Relaxed point defects in ZrSnO4 (Cmmm)

Each is one defect in a periodic cell, named by the atoms that it adds and removes. Nearby atoms may have rearranged, and its site needn't be the most stable one. Unless it was free, the lattice is the bulk crystal's, which may come from another functional.

One interstitial N atom (NO96Sn24Zr24, atomic moments summing to 0.8 μB), loosely relaxed in r2SCAN:
145
Lattice="-13.5979 0 0 -6.7989 -6.8659 9.654 -6.7989 6.8659 9.654" pbc="T T T"
N -12.081 -0.408 1.602
Sn -10.01 -0.084 1.61
O -1.367 -0.054 1.61
O -8.035 -0.014 1.609
O -5.438 0 1.609
Sn -3.409 -0.013 1.609
O -12.455 0.905 1.61
O -13.652 -2.101 3.24
O -6.787 -2.112 3.223
O -3.404 -1.326 3.233
Zr -13.686 0.025 3.246
Zr -6.746 -0.002 3.245
O -10.158 1.291 3.194
O -3.381 1.317 3.222
O -6.791 2.105 3.219
O -10.064 -1.367 3.268
O -13.733 2.155 3.27
Sn -13.606 -3.426 4.826
Sn -16.996 -0.001 4.84
O -12.265 0.004 4.782
Sn -10.187 -0.006 4.821
O -8.11 0.02 4.83
O -11.548 3.413 4.811
O -8.871 3.425 4.826
Sn -6.808 3.434 4.827
O -4.747 3.429 4.824
O -14.936 -0.002 4.854
O -5.445 0.003 4.853
Zr -17.014 -3.441 6.442
Zr -10.22 -3.435 6.429
O -13.591 -2.102 6.439
O -6.8 -2.1 6.426
O -16.998 -1.332 6.441
O -10.211 -1.321 6.433
Zr -13.555 0.006 6.443
O -17 1.319 6.442
O -10.209 1.315 6.43
O -13.59 2.109 6.434
O -6.799 2.116 6.441
Zr -17.02 3.432 6.443
Zr -10.216 3.425 6.429
Zr -6.802 0.012 6.451
O -15.67 -3.441 8.046
Sn -13.607 -3.432 8.045
O -11.546 -3.438 8.047
O -8.887 -3.394 8.022
Sn -6.819 -3.403 8.032
O -19.053 0.001 8.05
Sn -16.987 -0.011 8.047
O -14.919 -0.002 8.031
Sn -10.192 -0.003 8.045
O -15.662 3.395 8.031
Sn -13.603 3.424 8.044
O -11.54 3.425 8.044
O -8.874 3.417 8.03
Sn -6.808 3.44 8.045
O -18.346 -3.452 8.059
O -12.254 0 8.057
O -8.134 0.007 8.051
O -18.342 3.438 8.063
Zr -6.884 -6.84 9.631
O -6.934 -4.71 9.602
Zr -10.199 -3.432 9.649
O -16.983 -1.342 9.648
Zr -16.987 3.408 9.649
O -13.586 4.754 9.649
O -6.857 4.763 9.63
O -16.862 5.499 9.604
O -10.203 5.54 9.64
O -16.957 -5.574 9.678
O -10.18 -5.549 9.651
O -13.589 -4.761 9.652
Zr -17.006 -3.46 9.658
O -13.605 -2.112 9.656
O -6.802 -2.088 9.655
O -10.202 -1.323 9.654
Zr -20.388 0.014 9.659
Zr -13.603 -0.004 9.659
O -16.987 1.302 9.661
O -10.198 1.32 9.653
O -20.392 2.122 9.662
O -13.599 2.105 9.658
Zr -10.195 3.428 9.65
Sn -20.415 -3.421 11.263
O -18.348 -3.393 11.263
O -15.665 -3.445 11.263
Sn -13.599 -3.44 11.263
O -11.537 -3.436 11.263
O -8.878 -3.402 11.263
O -19.053 -0.001 11.263
Sn -16.994 -0.032 11.263
O -14.933 -0.01 11.263
O -12.262 -0.003 11.263
Sn -10.198 -0.001 11.263
O -8.133 0.008 11.263
O -15.654 3.42 11.263
Sn -13.592 3.432 11.263
O -11.532 3.432 11.263
O -8.868 3.432 11.263
Sn -20.399 3.467 11.262
O -18.329 3.471 11.263
Zr -17.005 -3.46 12.868
Zr -10.198 -3.432 12.876
O -20.4 -2.088 12.871
O -13.605 -2.113 12.87
O -16.983 -1.342 12.878
O -10.201 -1.323 12.872
Zr -20.388 0.015 12.867
Zr -13.602 -0.004 12.868
O -16.987 1.302 12.866
O -10.198 1.321 12.873
O -20.392 2.123 12.863
O -13.599 2.105 12.868
Zr -16.987 3.408 12.876
Zr -10.196 3.428 12.876
O -22.485 -3.394 14.504
Sn -20.417 -3.403 14.494
Sn -23.79 -0.003 14.481
O -21.731 0.007 14.475
O -19.053 0.002 14.476
Sn -16.987 -0.012 14.479
O -14.919 -0.003 14.495
O -12.254 0 14.47
O -22.471 3.419 14.495
O -18.342 3.438 14.462
O -15.662 3.394 14.495
Sn -13.603 3.423 14.482
O -11.54 3.425 14.482
O -20.397 -2.099 16.1
O -13.591 -2.102 16.087
O -23.809 -1.321 16.094
O -16.998 -1.332 16.086
Zr -20.4 0.012 16.076
Zr -13.556 0.005 16.085
O -23.806 1.316 16.096
O -17 1.319 16.085
O -20.396 2.117 16.085
O -13.591 2.109 16.092
O -25.862 0.004 17.745
Sn -23.785 -0.005 17.705
O -21.708 0.021 17.695
O -19.043 0.003 17.674
Sn -16.994 -0.002 17.687
O -14.936 -0.003 17.673
Zr -20.344 -0.002 19.28

One interstitial P atom (O48PSn12Zr12, charge -3), loosely relaxed in r2SCAN:
73
Lattice="6.7989 -6.8659 0 6.7989 6.8659 0 6.7989 0 9.654" pbc="T T T"
O 6.768 -4.714 0.018
Zr 6.658 0.085 0.011
O 10.228 1.283 0.021
Zr 3.534 3.349 0.011
O 6.731 -2.028 0.142
O 10.256 -1.406 0.146
O 3.577 1.225 0.063
O 6.61 2.21 0.067
O 8.858 -3.472 1.543
O 8.133 0.038 1.54
O 4.727 -3.466 1.635
Sn 6.791 -3.396 1.629
Sn 3.401 -0.073 1.618
O 1.339 0.005 1.573
Sn 10.2 -0.037 1.631
O 12.265 0.026 1.632
O 8.856 3.431 1.571
Sn 6.793 3.51 1.617
O 5.454 0.005 1.743
O 4.74 3.43 1.742
O 10.099 -5.573 3.177
Zr 10.068 -3.472 3.215
O 13.62 -2.076 3.208
Zr 6.926 0.041 3.214
Zr 13.625 0.034 3.238
O 10.104 1.288 3.201
O 6.901 2.141 3.175
O 13.68 2.145 3.199
Zr 10.163 3.4 3.236
O 10.172 5.508 3.207
O 6.863 -2.088 3.263
O 10.128 -1.344 3.266
O 11.476 -3.67 4.691
O 12.234 0.12 4.727
O 5.518 0.249 4.686
O 11.556 3.308 4.723
Sn 3.439 0.031 4.798
Sn 10.186 0.002 4.849
O 14.955 0.082 4.782
O 8.84 3.348 4.792
Sn 6.757 3.398 4.797
Sn 13.604 3.432 4.847
O 8.874 -3.453 4.912
O 8.116 0.017 4.914
O 12.949 -2.083 6.107
O 10.868 5.513 6.1
Zr 10.392 -3.431 6.426
O 6.845 -2.088 6.436
O 10.15 -1.349 6.434
Zr 6.594 -0.007 6.425
O 10.252 1.298 6.424
O 13.543 2.136 6.423
Zr 10.246 3.463 6.449
O 10.234 -5.567 6.462
Zr 13.553 -0.025 6.452
O 6.755 2.133 6.463
P 15.302 -1.708 7.115
O 12.179 -0.09 8.031
O 8.071 0.022 8.018
Sn 10.12 0.006 8.038
Sn 13.671 3.425 8.041
O 15.72 3.408 8.022
O 11.612 3.52 8.035
O 11.588 -3.448 8.113
Sn 13.706 -3.352 8.078
Sn 16.89 -0.075 8.086
O 19.001 0.019 8.117
O 14.718 0.56 8.206
O 9.066 2.882 8.204
O 10.163 -1.366 9.641
O 13.631 4.801 9.64
Zr 13.576 -6.81 9.653
Zr 17.018 3.382 9.652

One interstitial P atom (O48PSn12Zr12, charge -1), loosely relaxed in r2SCAN:
73
Lattice="6.7989 -6.8659 0 6.7989 6.8659 0 6.7989 0 9.654" pbc="T T T"
O 6.82 -2.131 0.047
O 3.271 -1.324 0
Zr 6.72 -0.029 -0.001
Zr 3.434 3.37 0.022
O 6.821 4.714 0.033
Zr 6.766 6.811 0
O 10.118 -1.411 0.122
O 10.095 1.272 0.053
O 4.732 -3.488 1.592
Sn 6.786 -3.491 1.607
O 8.845 -3.49 1.58
O 1.264 -0.012 1.631
Sn 3.329 -0.015 1.571
O 5.388 -0.008 1.595
O 8.064 -0.011 1.588
Sn 10.128 -0.013 1.645
O 12.186 -0.007 1.617
O 4.733 3.376 1.62
Sn 6.786 3.375 1.608
O 8.846 3.378 1.638
O 10.125 5.456 3.097
O 10.096 -5.594 3.161
Zr 10.098 -3.487 3.236
O 6.817 -2.151 3.183
O 13.615 -2.13 3.171
O 10.08 -1.324 3.217
Zr 6.764 -0.054 3.217
Zr 13.516 -0.029 3.217
O 10.092 1.313 3.227
O 6.802 2.072 3.234
Zr 10.235 3.373 3.194
O 13.652 2.088 3.261
O 11.588 -3.301 4.64
O 5.378 -0.221 4.704
Sn 10.069 6.625 4.7
Sn 10.044 0.019 4.812
O 12.12 0.026 4.792
Sn 6.863 3.44 4.795
O 11.571 3.364 4.8
O 8.906 3.517 4.804
Sn 6.86 -3.39 4.852
O 8.917 -3.281 4.869
O 14.757 -0.226 4.861
O 8.004 0.009 4.866
P 10.04 -5.491 6.438
O 11.645 -5.208 6.443
Zr 10.605 -3.148 6.437
O 13.274 -2.167 6.434
O 6.709 -2.077 6.435
O 10.158 -1.211 6.435
Zr 13.395 -0.011 6.435
Zr 6.491 0.155 6.437
O 10.131 1.314 6.436
O 13.652 2.086 6.436
O 7.154 2.172 6.435
Zr 10.257 3.375 6.435
O 10.229 5.399 6.436
O 8.92 -3.281 7.998
O 14.756 -0.234 8.006
O 8.001 0.01 8.002
Sn 13.66 3.476 8.019
Sn 13.661 -3.425 8.075
O 15.704 -3.348 8.066
Sn 10.043 0.018 8.059
O 12.12 0.024 8.081
O 11.571 3.365 8.071
O 11.589 -3.291 8.234
Sn 16.867 -0.246 8.168
O 18.974 -0.229 8.169
O 13.599 -4.795 9.635
O 10.088 1.311 9.643
O 13.657 2.087 9.609
Zr 16.897 3.377 9.635

One interstitial P atom (O48PSn12Zr12, charge +1), loosely relaxed in r2SCAN:
73
Lattice="6.7989 -6.8659 0 6.7989 6.8659 0 6.7989 0 9.654" pbc="T T T"
O 6.688 -4.845 0.042
Zr 0.164 -0.073 0.03
O 3.446 1.367 0.038
O 6.862 2.035 0.002
Zr 6.841 -0.077 0.051
Zr 10.021 3.601 0.111
O 9.971 -1.302 0.217
O 10.144 1.493 0.229
O 12.283 -0.065 1.536
O 4.693 3.468 1.511
Sn 6.732 -3.479 1.609
O 8.799 -3.491 1.61
O 4.669 -3.342 1.6
O 5.484 -0.069 1.566
Sn 3.44 0.05 1.605
Sn 6.736 3.385 1.61
O 1.39 -0.005 1.671
O 8.106 0.029 1.681
Sn 10.197 0.051 1.677
O 8.801 3.482 1.708
Zr 10.211 -3.392 3.134
O 10.288 -5.498 3.184
O 6.731 -2.143 3.216
O 13.536 -2.144 3.216
O 10.222 -1.297 3.247
Zr 6.734 -0.043 3.238
Zr 13.549 -0.042 3.19
O 6.67 2.073 3.213
O 13.477 2.075 3.22
O 10.228 5.577 3.194
O 10.284 1.363 3.252
Zr 10.214 3.475 3.283
O 8.805 -3.386 4.732
Sn 10.189 -6.805 4.756
Sn 13.53 -3.479 4.82
O 11.468 -3.343 4.82
O 12.271 -0.066 4.847
O 8.177 -0.006 4.765
Sn 10.226 0.029 4.824
O 14.904 0.032 4.77
O 8.803 3.372 4.819
Sn 13.541 3.388 4.819
O 5.469 -0.079 4.907
O 11.492 3.474 4.917
O 10.166 -5.375 6.207
O 9.917 5.558 6.244
Zr 10.038 -3.269 6.318
O 6.871 -2.174 6.447
Zr 6.957 -0.075 6.409
Zr 13.595 -0.072 6.379
O 10.251 1.346 6.394
O 6.69 2.021 6.387
O 13.643 2.038 6.427
O 13.54 -2.2 6.474
O 10.237 -1.256 6.478
Zr 10.091 3.426 6.49
O 11.427 -3.816 8.048
Sn 13.531 -3.577 8.042
P 16.487 -1.1 7.959
O 14.987 -0.402 8.018
O 5.704 0.003 8.049
O 8.253 -0.018 8.041
O 8.735 2.979 8.039
Sn 13.568 3.346 8.043
O 11.533 3.354 8.037
O 15.654 3.368 8.038
O 12.34 0.037 8.053
Sn 10.288 0.13 8.054
Sn 17.603 1.006 8.055
Zr 16.879 -3.362 9.581
O 13.562 -2.2 9.608
O 10.227 -1.254 9.619
O 13.677 4.691 9.639

One interstitial P atom (O48PSn12Zr12, charge +3), loosely relaxed in r2SCAN:
73
Lattice="6.7989 -6.8659 0 6.7989 6.8659 0 6.7989 0 9.654" pbc="T T T"
Zr 3.371 -3.389 0.011
Zr 10.192 -3.438 0.003
O 3.328 -1.306 0.027
Zr 6.825 -0.071 0.04
Zr 0.103 -0.028 0.025
O 3.352 1.331 0.049
O 6.798 4.756 0.01
O 6.808 -4.812 0.101
O 4.736 -3.435 1.611
O 8.858 -3.403 1.606
Sn 3.435 0.001 1.637
O 5.507 -0.038 1.579
O 8.168 -0.031 1.562
Sn 10.233 -0.001 1.581
O 12.308 -0.037 1.637
O 4.737 3.431 1.603
Sn 6.801 3.396 1.566
O 8.858 3.463 1.611
Sn 6.802 -3.47 1.651
O 1.368 -0.031 1.655
O 6.805 2.054 3.116
O 10.116 -5.523 3.235
Zr 10.171 -3.388 3.204
O 13.618 -2.156 3.233
O 6.798 -2.109 3.206
O 10.127 -1.306 3.191
Zr 13.622 -0.071 3.18
Zr 6.901 -0.028 3.188
O 10.153 1.332 3.167
Zr 10.194 3.428 3.213
O 13.663 2.063 3.292
O 10.184 5.581 3.29
O 12.154 -0.004 4.633
O 5.545 0.15 4.734
Sn 6.758 3.281 4.731
Sn 6.8 -3.38 4.807
O 8.859 -3.367 4.848
O 11.535 -3.433 4.815
Sn 10.105 0.033 4.773
Sn 3.54 0.098 4.817
O 8.827 3.305 4.81
O 11.527 3.451 4.83
O 8.114 0.052 4.891
O 14.883 -0.32 5.2
O 10.172 -5.499 6.435
Zr 10.192 -3.36 6.434
O 6.793 -2.086 6.435
O 13.492 -1.946 6.435
P 14.997 -1.386 6.435
O 10.323 -1.243 6.435
Zr 6.7 -0.014 6.437
Zr 12.828 0.373 6.433
O 10.569 1.309 6.435
O 6.748 2.159 6.435
O 13.597 2.161 6.435
Zr 10.177 3.58 6.436
O 10.686 5.685 6.436
O 14.881 -0.32 7.669
O 8.115 0.05 7.98
O 11.528 3.449 8.04
O 15.658 3.5 8.021
Sn 13.555 -3.586 8.14
O 15.624 -3.558 8.059
O 11.532 -3.434 8.055
Sn 10.105 0.03 8.097
Sn 17.137 0.099 8.055
O 19.142 0.154 8.138
Sn 13.598 3.487 8.062
O 12.155 -0.003 8.237
O 13.616 -2.157 9.637
O 16.983 -1.286 9.582
O 16.911 1.342 9.637
O 13.665 2.062 9.578

One interstitial P atom (O48PSn12Zr12, charge +5), loosely relaxed in r2SCAN:
73
Lattice="6.7989 -6.8659 0 6.7989 6.8659 0 6.7989 0 9.654" pbc="T T T"
O 6.88 -4.787 0.014
Zr 3.378 -3.373 0.002
O 3.389 -1.294 0.032
O 10.097 1.372 0.01
O 6.788 4.746 0.033
Zr 6.808 6.826 0.001
Zr 10.22 -3.34 0.069
Zr 6.778 -0.074 0.057
O 4.727 -3.453 1.642
Sn 6.812 -3.491 1.637
O 8.867 -3.393 1.598
O 1.319 -0.02 1.613
O 5.461 0.04 1.573
O 8.119 -0.02 1.602
O 12.259 0.04 1.644
Sn 3.377 0.079 1.578
Sn 10.176 0.079 1.637
O 4.73 3.412 1.581
Sn 6.814 3.373 1.579
O 8.868 3.473 1.614
O 10.099 -5.492 3.204
Zr 10.165 -3.373 3.217
O 13.6 -2.161 3.217
O 6.795 -2.12 3.184
O 10.189 -1.294 3.184
Zr 13.576 -0.072 3.157
Zr 6.807 -0.04 3.214
O 6.887 2.079 3.205
Zr 10.212 3.526 3.153
O 10.185 5.616 3.218
O 10.094 1.401 3.282
O 13.692 2.055 3.283
O 12.212 0.016 4.746
Sn 10.255 -6.76 4.772
Sn 6.85 -3.378 4.789
O 8.876 -3.386 4.847
O 11.521 -3.437 4.823
O 5.46 0.024 4.826
O 8.109 -0.026 4.843
Sn 10.133 -0.034 4.79
Sn 6.727 3.348 4.771
O 11.566 3.44 4.754
O 14.979 -0.461 5.205
O 8.797 3.924 5.203
O 10.16 -5.556 6.435
Zr 10.199 -3.401 6.438
O 6.722 -2.113 6.436
O 13.647 -2.055 6.432
P 15.287 -1.706 6.429
O 10.271 -1.299 6.435
Zr 6.786 -0.01 6.434
Zr 13.204 0.218 6.435
O 10.265 1.285 6.435
O 6.823 2.146 6.435
O 13.522 2.169 6.436
Zr 10.561 3.236 6.436
O 10.128 5.512 6.435
O 15.591 -2.941 7.659
O 14.977 -0.465 7.664
O 11.524 -3.437 8.045
O 8.108 -0.025 8.027
O 19.058 0.024 8.043
O 15.675 3.482 8.029
Sn 13.528 -3.519 8.102
Sn 10.132 -0.034 8.082
O 12.212 0.018 8.123
Sn 17.054 0.104 8.097
O 11.568 3.442 8.116
Sn 13.651 3.489 8.081
O 10.095 1.402 9.589
O 13.689 2.054 9.587
O 13.597 -2.162 9.653
O 16.984 -1.251 9.652

One interstitial P atom (O48PSn12Zr12, charge -2, atomic moments summing to 0.7 μB), loosely relaxed in r2SCAN:
73
Lattice="6.7989 -6.8659 0 6.7989 6.8659 0 6.7989 0 9.654" pbc="T T T"
Zr 6.804 -6.809 0.009
O 6.784 -4.712 0.002
Zr 6.638 0.061 0.023
O 3.527 1.243 0.042
O 10.225 1.282 0.012
O 6.684 2.177 0.03
Zr 3.507 3.357 0.013
Zr 10.203 3.39 0.005
O 10.331 -1.402 0.148
O 6.656 -2.046 0.152
O 8.848 -3.452 1.539
O 8.128 0.009 1.532
O 4.705 -3.487 1.65
Sn 6.773 -3.414 1.632
Sn 3.402 -0.058 1.615
O 1.349 0 1.576
Sn 10.203 -0.03 1.629
O 12.277 0.051 1.624
O 8.846 3.431 1.578
Sn 6.785 3.482 1.606
O 5.449 0.038 1.73
O 4.738 3.378 1.712
O 10.099 -5.576 3.188
Zr 10.073 -3.474 3.21
O 13.599 -2.086 3.197
Zr 6.914 0.031 3.211
Zr 13.636 0.023 3.222
O 10.089 1.294 3.204
O 6.911 2.136 3.189
O 13.679 2.136 3.205
Zr 10.143 3.404 3.237
O 10.188 5.509 3.201
O 6.84 -2.092 3.258
O 10.146 -1.348 3.251
O 11.472 -3.646 4.7
O 12.236 0.097 4.712
O 5.525 0.203 4.715
O 11.54 3.292 4.735
Sn 13.542 -3.452 4.794
Sn 3.441 0.013 4.801
Sn 10.198 -0.006 4.835
O 14.95 0.045 4.792
Sn 13.594 3.433 4.842
O 8.863 -3.457 4.899
O 8.14 0.019 4.89
O 8.831 3.446 4.854
O 10.79 5.483 6.139
O 12.984 -2.105 6.177
Zr 10.344 -3.442 6.422
O 6.832 -2.079 6.424
O 10.158 -1.352 6.422
Zr 6.697 0.023 6.412
Zr 13.518 -0.004 6.409
O 10.264 1.299 6.413
O 13.544 2.14 6.428
Zr 10.25 3.454 6.442
O 10.237 -5.581 6.459
O 6.784 2.148 6.459
P 15.257 -1.547 7.344
O 12.179 -0.074 8.031
O 8.106 0.022 8.023
Sn 10.141 -0.007 8.03
O 15.703 3.41 8.021
O 11.602 3.505 8.043
Sn 13.656 3.453 8.034
O 11.557 -3.474 8.104
Sn 13.638 -3.333 8.067
Sn 17.044 -0.064 8.085
O 19.073 0.03 8.088
O 9.044 2.983 8.129
O 14.723 0.424 8.151
O 10.181 -1.362 9.648
O 13.621 4.797 9.647

One interstitial P atom (O48PSn12Zr12, atomic moments summing to 0.7 μB), loosely relaxed in r2SCAN:
73
Lattice="6.7989 -6.8659 0 6.7989 6.8659 0 6.7989 0 9.654" pbc="T T T"
O 10.235 1.347 0.008
O 6.792 4.777 0.014
O 8.008 -6.49 1.445
Sn 3.481 0.206 1.375
O 4.69 3.372 1.541
O 8.849 -3.452 1.583
Sn 6.793 -3.436 1.582
O 4.71 -3.348 1.61
O 5.49 0.028 1.573
O 8.137 0.005 1.587
Sn 10.186 -0.032 1.581
O 12.224 -0.028 1.606
O 8.829 3.26 1.559
Sn 6.752 3.39 1.58
P 9.141 5.55 2.76
O 10.267 -5.541 3.237
Zr 10.216 -3.439 3.195
O 13.34 -2.154 3.187
O 6.764 -2.113 3.209
O 10.176 -1.35 3.193
Zr 6.795 -0.011 3.203
Zr 13.659 -0.011 3.168
O 10.21 1.244 3.191
O 6.756 2.091 3.194
O 13.531 2.118 3.195
Zr 10.293 3.221 3.238
O 10.382 5.362 3.805
O 8.846 -3.457 4.781
Sn 13.551 -3.451 4.799
O 8.156 0.001 4.778
Sn 10.223 -0.027 4.793
O 12.277 0.01 4.797
O 5.499 0.091 4.845
O 8.825 3.381 4.758
Sn 13.593 3.414 4.815
O 11.489 -3.465 4.852
O 14.977 0.14 4.879
O 11.543 3.281 4.875
Sn 10.261 -6.683 4.96
Zr 10.133 -3.375 6.431
O 6.811 -2.093 6.398
O 13.604 -2.091 6.385
O 10.169 -1.307 6.376
Zr 6.854 0.023 6.419
Zr 13.595 0.031 6.4
O 10.162 1.35 6.368
O 6.799 2.129 6.42
O 13.608 2.133 6.448
Zr 10.137 3.508 6.4
O 10.189 -5.452 6.534
O 10.178 5.604 6.486
Sn 10.192 0.037 7.932
O 11.498 -3.383 7.999
Sn 13.552 -3.394 8.006
O 15.62 -3.411 8.013
O 8.123 0.035 8.042
O 12.266 0.015 8.003
O 14.938 0.022 8.033
O 19.04 0.021 7.961
O 11.5 3.506 7.993
Sn 13.56 3.471 8.028
Sn 16.991 0.045 8.072
O 15.624 3.463 8.054
O 10.222 -1.289 9.467
O 10.249 1.417 9.474
O 13.465 -4.7 9.594
Zr 10.188 -3.373 9.625
Zr 16.961 -3.364 9.601
O 13.599 -2.088 9.636
O 16.986 -1.304 9.632
Zr 13.608 0.012 9.604
Zr 20.304 0.047 9.616
O 13.54 2.116 9.604

One interstitial P atom (O48PSn12Zr12, charge +4, atomic moments summing to 0.7 μB), loosely relaxed in r2SCAN:
73
Lattice="6.7989 -6.8659 0 6.7989 6.8659 0 6.7989 0 9.654" pbc="T T T"
Zr 3.395 -3.382 0.02
Zr 10.185 -3.402 0.003
O 3.341 -1.312 0.05
Zr 0.04 -0.024 0.013
O 3.362 1.347 0.007
O 10.125 1.368 0.015
O 6.816 4.758 0.019
O 6.787 -4.801 0.056
Zr 6.813 -0.06 0.058
Sn 6.808 -3.478 1.643
O 4.741 -3.424 1.634
O 8.868 -3.417 1.598
O 1.342 -0.007 1.614
Sn 3.406 0.032 1.615
O 5.484 -0.016 1.583
O 8.141 -0.005 1.602
Sn 10.205 0.032 1.6
O 12.284 -0.016 1.632
O 4.742 3.441 1.58
Sn 6.807 3.389 1.574
O 8.867 3.449 1.621
O 10.128 -5.498 3.201
Zr 10.196 -3.382 3.198
O 6.815 -2.108 3.197
O 13.635 -2.142 3.222
O 10.142 -1.312 3.165
Zr 13.611 -0.062 3.159
Zr 6.838 -0.024 3.202
O 10.163 1.347 3.209
O 6.786 2.065 3.161
Zr 10.187 3.462 3.214
O 13.667 2.062 3.294
O 10.158 5.608 3.272
O 12.167 -0.031 4.646
Sn 6.83 -3.369 4.805
O 8.882 -3.388 4.843
O 11.549 -3.415 4.819
O 5.5 0.014 4.824
Sn 10.119 -0.03 4.752
Sn 3.516 0.14 4.77
Sn 6.78 3.335 4.753
O 11.55 3.479 4.841
O 8.129 0.06 4.856
O 8.851 3.389 4.875
O 14.913 -0.314 5.188
O 10.206 -5.531 6.435
Zr 10.211 -3.374 6.434
O 6.811 -2.082 6.435
O 13.559 -1.926 6.437
O 10.287 -1.265 6.435
P 15.12 -1.319 6.436
O 16.862 -1.249 6.436
Zr 6.799 0.01 6.434
Zr 12.881 0.328 6.435
O 10.594 1.237 6.434
O 6.772 2.168 6.436
O 13.581 2.155 6.435
Zr 10.285 3.279 6.434
O 14.912 -0.312 7.682
O 15.65 -3.477 7.994
O 19.099 0.014 8.047
O 8.129 0.059 8.013
O 11.549 3.479 8.029
O 15.681 3.479 8.027
Sn 13.577 -3.53 8.118
O 11.546 -3.415 8.051
Sn 10.119 -0.028 8.117
Sn 17.115 0.14 8.101
Sn 13.629 3.498 8.064
O 12.166 -0.028 8.225
O 13.635 -2.142 9.649
O 16.957 -1.259 9.599
O 13.668 2.063 9.576

One interstitial Fe atom (FeO48Sn12Zr12, charge +2), loosely relaxed in r2SCAN:
73
Lattice="6.7989 -6.8659 0 6.7989 6.8659 0 6.7989 0 9.654" pbc="T T T"
O 6.858 -4.778 0.013
Zr 3.375 -3.395 0.017
Zr 10.134 -3.369 0.004
O 6.764 -2.147 0.008
O 3.422 -1.303 0.009
O 10.243 -1.28 0.008
Zr 6.876 -0.057 0.003
O 10.148 1.351 0.012
O 6.787 4.743 0.009
Zr 6.835 6.834 0.016
Sn 6.77 -3.47 1.629
O 8.837 -3.391 1.603
O 1.372 -0.036 1.612
Sn 3.439 0.044 1.588
O 5.508 0.031 1.564
O 8.171 -0.036 1.604
Sn 10.239 0.044 1.627
O 4.701 3.41 1.565
Sn 6.77 3.396 1.586
O 8.837 3.475 1.613
O 4.701 -3.457 1.652
O 12.307 0.029 1.652
O 10.149 -5.514 3.203
Zr 10.174 -3.395 3.199
O 6.787 -2.123 3.207
O 13.564 -2.147 3.208
O 10.221 -1.303 3.207
Zr 13.675 -0.057 3.213
Zr 6.833 -0.032 3.198
O 10.12 1.37 3.247
O 6.859 2.089 3.203
O 13.689 2.069 3.248
Zr 10.134 3.497 3.212
O 10.244 5.586 3.208
O 11.509 -3.48 4.802
Sn 6.828 -3.428 4.807
O 8.868 -3.387 4.838
O 8.141 -0.037 4.837
Sn 10.18 0.001 4.807
O 12.25 0.041 4.751
Sn 3.466 0.072 4.802
O 5.499 0.053 4.802
Sn 6.742 3.368 4.803
O 11.556 3.398 4.751
O 14.979 -0.28 5.01
O 8.827 3.718 5.011
O 10.185 -5.517 6.435
Zr 10.204 -3.406 6.436
O 6.728 -2.132 6.435
O 13.436 -2.14 6.436
Fe 15.303 -1.713 6.435
O 10.279 -1.295 6.435
Zr 6.804 -0.022 6.435
Zr 13.36 0.087 6.436
O 10.237 1.32 6.435
O 6.822 2.089 6.435
O 13.571 2.12 6.436
Zr 10.446 3.354 6.435
O 10.37 5.58 6.435
O 15.627 -3.147 7.86
O 14.98 -0.279 7.859
O 8.141 -0.038 8.031
O 15.666 3.477 8.033
O 11.509 -3.48 8.068
Sn 13.541 -3.499 8.068
Sn 10.18 0.001 8.063
O 12.25 0.041 8.119
Sn 17.063 0.072 8.068
O 19.096 0.053 8.068
O 11.556 3.399 8.119
Sn 13.626 3.438 8.064
O 10.118 1.37 9.622
O 13.688 2.069 9.623

One interstitial Fe atom (FeO48Sn12Zr12, charge +4, atomic moments summing to 3.9 μB), loosely relaxed in r2SCAN:
73
Lattice="6.7989 -6.8659 0 6.7989 6.8659 0 6.7989 0 9.654" pbc="T T T"
O 6.881 -4.784 0.036
Zr 3.407 -3.372 0.021
Zr 10.188 -3.355 0.025
O 3.417 -1.295 0.024
Zr 6.847 -0.043 0.025
O 10.152 1.384 0.036
O 6.818 4.761 0.024
Zr 6.829 6.838 0.021
Sn 6.815 -3.465 1.636
O 8.877 -3.381 1.601
O 1.359 -0.019 1.615
O 5.494 0.035 1.565
O 8.158 -0.019 1.601
Sn 3.421 0.066 1.578
Sn 10.22 0.066 1.637
O 4.742 3.434 1.565
Sn 6.815 3.401 1.579
O 8.877 3.485 1.615
O 4.741 -3.434 1.652
O 12.292 0.032 1.652
O 10.153 -5.482 3.18
Zr 10.205 -3.372 3.194
O 6.818 -2.105 3.192
O 13.62 -2.149 3.228
O 10.216 -1.295 3.193
Zr 6.828 -0.027 3.194
Zr 13.645 -0.044 3.191
O 6.883 2.083 3.18
Zr 10.187 3.51 3.192
O 10.213 5.616 3.227
O 10.126 1.388 3.268
O 13.707 2.08 3.268
Sn 10.269 -6.732 4.761
O 11.55 -3.451 4.817
Sn 6.875 -3.371 4.791
O 8.904 -3.387 4.839
O 8.13 -0.012 4.839
Sn 10.158 -0.028 4.791
O 12.233 0.031 4.752
O 5.484 0.052 4.818
Sn 6.766 3.333 4.762
O 11.6 3.437 4.752
O 14.961 -0.25 5.06
O 8.871 3.713 5.06
O 10.191 -5.544 6.435
Zr 10.228 -3.395 6.436
O 6.761 -2.097 6.436
O 13.564 -2.066 6.436
Fe 15.316 -1.699 6.436
O 10.272 -1.303 6.435
Zr 6.806 -0.005 6.435
Zr 13.261 0.245 6.436
O 10.294 1.271 6.435
O 6.843 2.145 6.436
O 13.539 2.196 6.435
Zr 10.572 3.223 6.435
O 10.269 5.533 6.435
O 15.671 -3.149 7.811
O 14.962 -0.247 7.811
O 8.13 -0.013 8.031
O 15.703 3.477 8.031
O 11.55 -3.453 8.052
Sn 13.564 -3.533 8.11
Sn 10.159 -0.028 8.08
O 12.233 0.031 8.119
Sn 17.067 0.134 8.109
O 19.081 0.052 8.054
O 11.599 3.436 8.119
Sn 13.674 3.494 8.08
O 13.619 -2.148 9.643
O 17.012 -1.25 9.643
O 10.126 1.388 9.602
O 13.707 2.079 9.603
